Relaxed surfaces of Na2CrO4 (Cmcm)

Miller indices refer to the conventional cell with roughly a = 5.9 Å, b = 9.3 Å, c = 7.1 Å. A slab's termination, or an adsorbate's site, needn't be the most stable one. Unless it was free, the lattice is the bulk crystal's, which may come from another functional.

A (010) slab (6 Cr, 12 Na and 24 O atoms), relaxed in r2SCAN:
42
Lattice="5.8418 0 0 0 7.0804 0 0 0 28.5465" pbc="T T F"
O 0 0.426 7.543
O 0 3.114 7.543
Na 0 5.31 7.954
Cr 0 1.77 8.455
O 1.33 1.77 9.452
O 4.512 1.77 9.452
Na 2.921 0.101 9.752
Na 2.921 3.44 9.752
O 1.351 5.31 10.004
O 4.491 5.31 10.004
Cr 0 5.31 10.968
Na 0 1.77 11.426
O 0 3.997 11.93
O 0 6.624 11.93
O 2.921 0.444 12.037
O 2.921 3.097 12.037
Na 2.921 5.31 12.548
Cr 2.921 1.77 12.981
O 1.578 1.77 13.942
O 4.264 1.77 13.942
Na 0 0 14.273
Na 0 3.54 14.273
O 1.578 5.31 14.605
O 4.264 5.31 14.605
Cr 2.921 5.31 15.565
Na 2.921 1.77 15.999
O 2.921 3.984 16.509
O 2.921 6.637 16.509
O 0 0.457 16.617
O 0 3.084 16.617
Na 0 5.31 17.121
Cr 0 1.77 17.578
O 1.351 1.77 18.542
O 4.491 1.77 18.542
Na 2.921 3.641 18.794
Na 2.921 6.98 18.794
O 1.33 5.31 19.095
O 4.512 5.31 19.095
Cr 0 5.31 20.092
Na 0 1.77 20.592
O 0 3.966 21.004
O 0 6.655 21.004

A (010) slab (6 Cr, 12 Na and 24 O atoms), relaxed in r2SCAN with the first 18 atoms held:
42
Lattice="5.8418 0 0 0 7.0804 0 0 0 28.179" pbc="T T F"
O 1.341 1.77 11.614
O 4.501 1.77 11.614
Na 2.921 0 11.988
Na 2.921 3.54 11.988
O 1.341 5.31 12.361
O 4.501 5.31 12.361
Cr 0 5.31 13.325
Na 0 1.77 13.688
O 2.921 0.445 14.279
O 2.921 3.095 14.279
O 0 3.985 14.273
O 0 6.636 14.273
Na 2.921 5.31 14.864
Cr 2.921 1.77 15.228
O 1.58 1.77 16.191
O 4.262 1.77 16.191
Na 0 0 16.565
Na 0 3.54 16.565
O 1.56 5.31 7.305
O 4.282 5.31 7.305
Na 0 3.776 7.591
Na 0 6.844 7.591
Cr 2.921 5.31 8.272
O 2.921 3.96 9.213
O 2.921 6.66 9.213
O 0 0.435 9.667
Na 2.921 1.77 9.688
O 0 3.105 9.667
Na 0 5.31 10.473
Cr 0 1.77 10.65
O 1.572 5.31 16.775
O 4.27 5.31 16.775
Cr 2.921 5.31 17.752
O 2.921 4 18.696
O 2.921 6.62 18.696
O 0 0.409 18.854
O 0 3.131 18.854
Na 2.921 1.77 18.99
Na 0 5.31 19.45
Cr 0 1.77 19.81
O 1.33 1.77 20.722
O 4.512 1.77 20.722

A (110) slab (12 Cr, 24 Na and 48 O atoms), relaxed in r2SCAN with the first 32 atoms held:
84
Lattice="7.0804 0 0 0 10.8602 0 0 0 29.594" pbc="T T F"
Na 0 3.859 12.335
Na 3.54 3.859 12.335
Na 0 9.289 12.335
Na 3.54 9.289 12.335
O 1.77 2.694 13.465
O 1.77 8.124 13.465
O 0.445 0.361 13.567
O 3.095 0.361 13.567
O 0.445 5.791 13.567
O 3.095 5.791 13.567
Na 5.31 0.854 13.882
O 5.31 3.324 13.867
Na 5.31 6.284 13.882
O 5.31 8.754 13.867
Cr 1.77 1.161 14.078
Cr 1.77 6.591 14.078
Cr 5.31 3.415 15.516
Cr 5.31 8.845 15.516
O 1.77 1.251 15.727
Na 1.77 3.722 15.712
O 1.77 6.681 15.727
Na 1.77 9.152 15.712
O 3.985 4.215 16.026
O 6.636 4.215 16.026
O 3.985 9.645 16.026
O 6.636 9.645 16.026
O 5.31 1.881 16.129
O 5.31 7.311 16.129
Na 0 0.717 17.259
Na 3.54 0.717 17.259
Na 0 6.147 17.259
Na 3.54 6.147 17.259
Na 3.098 1.333 7.955
Na 0.443 6.763 7.955
O 0.62 4.158 8.272
O 2.92 9.588 8.272
O 3.246 3.539 8.515
O 0.294 8.969 8.515
O 1.215 0.602 8.96
O 5.044 0.872 8.981
O 2.325 6.032 8.96
O 5.577 6.303 8.981
Na 5.541 3.867 9.123
Cr 1.995 4.436 9.106
Na 5.079 9.297 9.123
Cr 1.545 9.867 9.106
Cr 5.14 1.146 10.59
Cr 5.48 6.576 10.59
O 1.761 4.096 10.712
O 1.779 9.526 10.712
O 6.362 2.2 10.906
O 4.259 7.63 10.906
Na 1.502 1.637 10.957
Na 2.039 7.067 10.957
O 3.755 1.827 11.107
O 6.865 7.257 11.107
O 5.254 5.138 11.369
O 5.367 10.568 11.369
O 1.714 4.867 18.225
O 1.826 10.298 18.225
O 3.325 2.748 18.487
O 0.215 8.178 18.487
Na 5.579 2.938 18.637
Na 5.042 8.368 18.637
O 0.718 2.375 18.688
O 2.822 7.805 18.688
O 5.32 0.479 18.882
O 5.301 5.909 18.882
Cr 1.94 3.429 19.004
Cr 1.6 8.859 19.004
Cr 5.085 0.139 20.488
Na 1.539 0.708 20.471
Cr 5.536 5.569 20.488
Na 2.001 6.138 20.471
O 2.036 3.703 20.613
O 5.865 3.973 20.634
O 1.504 9.133 20.613
O 4.755 9.404 20.634
O 3.834 1.036 21.079
O 6.786 6.466 21.079
O 6.46 0.417 21.322
O 4.161 5.848 21.322
Na 3.983 3.242 21.639
Na 6.638 8.672 21.639

A (111) slab (12 Cr, 24 Na and 48 O atoms), relaxed in r2SCAN with the first 30 atoms held:
84
Lattice="8.9229 0 0 -2.7844 10.4972 0 0 0 26.9487" pbc="T T F"
Na 6.575 3.369 11.453
Na 5.182 8.618 11.453
O 4.461 2.256 11.7
Na 3.694 5.114 11.713
O 3.069 7.504 11.7
Na 2.302 10.363 11.713
O 1.99 2.521 12.716
O 5.752 5.15 12.719
O 0.597 7.77 12.716
O 4.36 10.399 12.719
Cr 3.528 2.102 13.054
Cr 2.136 7.35 13.054
O 7.654 2.451 13.392
O 6.261 7.699 13.392
Na 0.461 4.115 13.474
Na -0.931 9.363 13.474
O 3.583 0.53 13.557
O 2.191 5.779 13.557
Cr 7.709 0.879 13.895
Cr 6.317 6.127 13.895
O 0.324 0.459 14.232
O 4.093 3.079 14.23
O -1.068 5.708 14.232
O 2.701 8.328 14.23
O 6.776 0.725 15.248
Na 6.15 3.115 15.236
O 5.383 5.974 15.248
Na 4.758 8.363 15.236
Na 3.27 4.86 15.496
Na 1.878 10.108 15.496
O 6.311 5.701 7.584
O 7.717 0.532 7.669
Na -0.669 6.788 7.97
Na 6.882 3.433 8.087
Na 5.522 8.849 8.188
O 3.962 6.656 8.425
O 5.357 1.374 8.505
O 0.007 4.303 8.505
O -1.138 8.983 8.48
Cr 5.343 5.935 8.891
Cr 6.779 0.728 8.973
O 1.942 0.99 9.472
Na 3.623 2.562 9.48
Na 2.389 7.95 9.547
O 5.12 4.477 9.637
O 3.862 9.743 9.727
O 0.67 6.504 9.768
Cr -0.667 9.895 9.773
Cr 0.659 4.854 9.889
O 6.101 6.984 9.912
O 7.475 1.836 9.982
O 2.158 4.263 10.134
O 0.884 9.574 10.138
Na 0.507 1.704 11.134
O -1.611 9.527 11.091
O -0.295 4.46 11.181
Na -1.012 6.976 11.343
Na 0.541 6.502 15.606
Na 1.807 1.277 15.814
O -0.176 9.017 15.768
O 1.14 3.951 15.858
O 7.568 3.904 16.811
O 6.295 9.215 16.815
O 3.762 1.145 16.967
O 2.352 6.494 17.036
Cr -1.129 8.624 17.06
Cr 0.197 3.583 17.176
O 4.59 3.735 17.222
O -1.141 6.973 17.18
O 3.332 9 17.312
Na 6.064 5.528 17.401
Na 7.614 0.419 17.469
O 0.372 1.991 17.477
Cr 4.458 2.253 17.976
Cr 3.11 7.543 18.058
O 5.879 1.606 18.443
O -0.477 9.174 18.444
O 0.668 4.495 18.469
O 4.49 6.821 18.523
Na 2.93 4.629 18.761
Na 1.57 10.045 18.861
Na 0.198 6.69 18.978
O 3.52 2.449 19.28
O 2.142 7.777 19.365

A (100) slab (8 Cr, 16 Na and 32 O atoms), relaxed in r2SCAN with the first 24 atoms held:
56
Lattice="7.0804 0 0 0 9.1551 0 0 0 26.265" pbc="T T F"
Na 0 0 11.672
Na 3.54 0 11.672
O 0.445 2.292 11.672
O 3.095 2.292 11.672
Na 5.31 2.877 11.672
Cr 1.77 3.241 11.672
Cr 5.31 5.915 11.672
Na 1.77 6.278 11.672
O 3.985 6.863 11.672
O 6.636 6.863 11.672
O 1.77 4.204 13.013
O 5.31 4.951 13.013
O 5.31 0.374 13.252
O 1.77 8.781 13.252
Cr 5.31 1.337 14.593
Na 1.77 1.701 14.593
O 3.985 2.286 14.593
O 6.636 2.286 14.593
Na 0 4.578 14.593
Na 3.54 4.578 14.593
O 0.445 6.869 14.593
O 3.095 6.869 14.593
Na 5.31 7.454 14.593
Cr 1.77 7.818 14.593
O 5.31 0.397 7.517
O 1.77 8.758 7.517
O 3.946 2.405 8.629
O 6.675 2.405 8.629
O 0.406 6.751 8.629
O 3.134 6.751 8.629
Cr 5.31 1.472 8.704
Cr 1.77 7.683 8.704
Na 1.77 1.512 8.757
Na 5.31 7.643 8.757
Na 0 4.578 8.963
Na 3.54 4.578 8.963
O 5.31 0.619 10.138
O 1.77 8.536 10.138
O 1.77 4.222 10.337
O 5.31 4.933 10.337
O 5.31 0.356 15.928
O 1.77 8.799 15.928
O 1.77 3.959 16.127
O 5.31 5.196 16.127
Na 0 0 17.302
Na 3.54 0 17.302
Na 5.31 3.066 17.508
Na 1.77 6.089 17.508
O 0.406 2.173 17.636
O 3.134 2.173 17.636
Cr 1.77 3.105 17.561
Cr 5.31 6.05 17.561
O 3.946 6.982 17.636
O 6.675 6.982 17.636
O 1.77 4.18 18.748
O 5.31 4.975 18.748
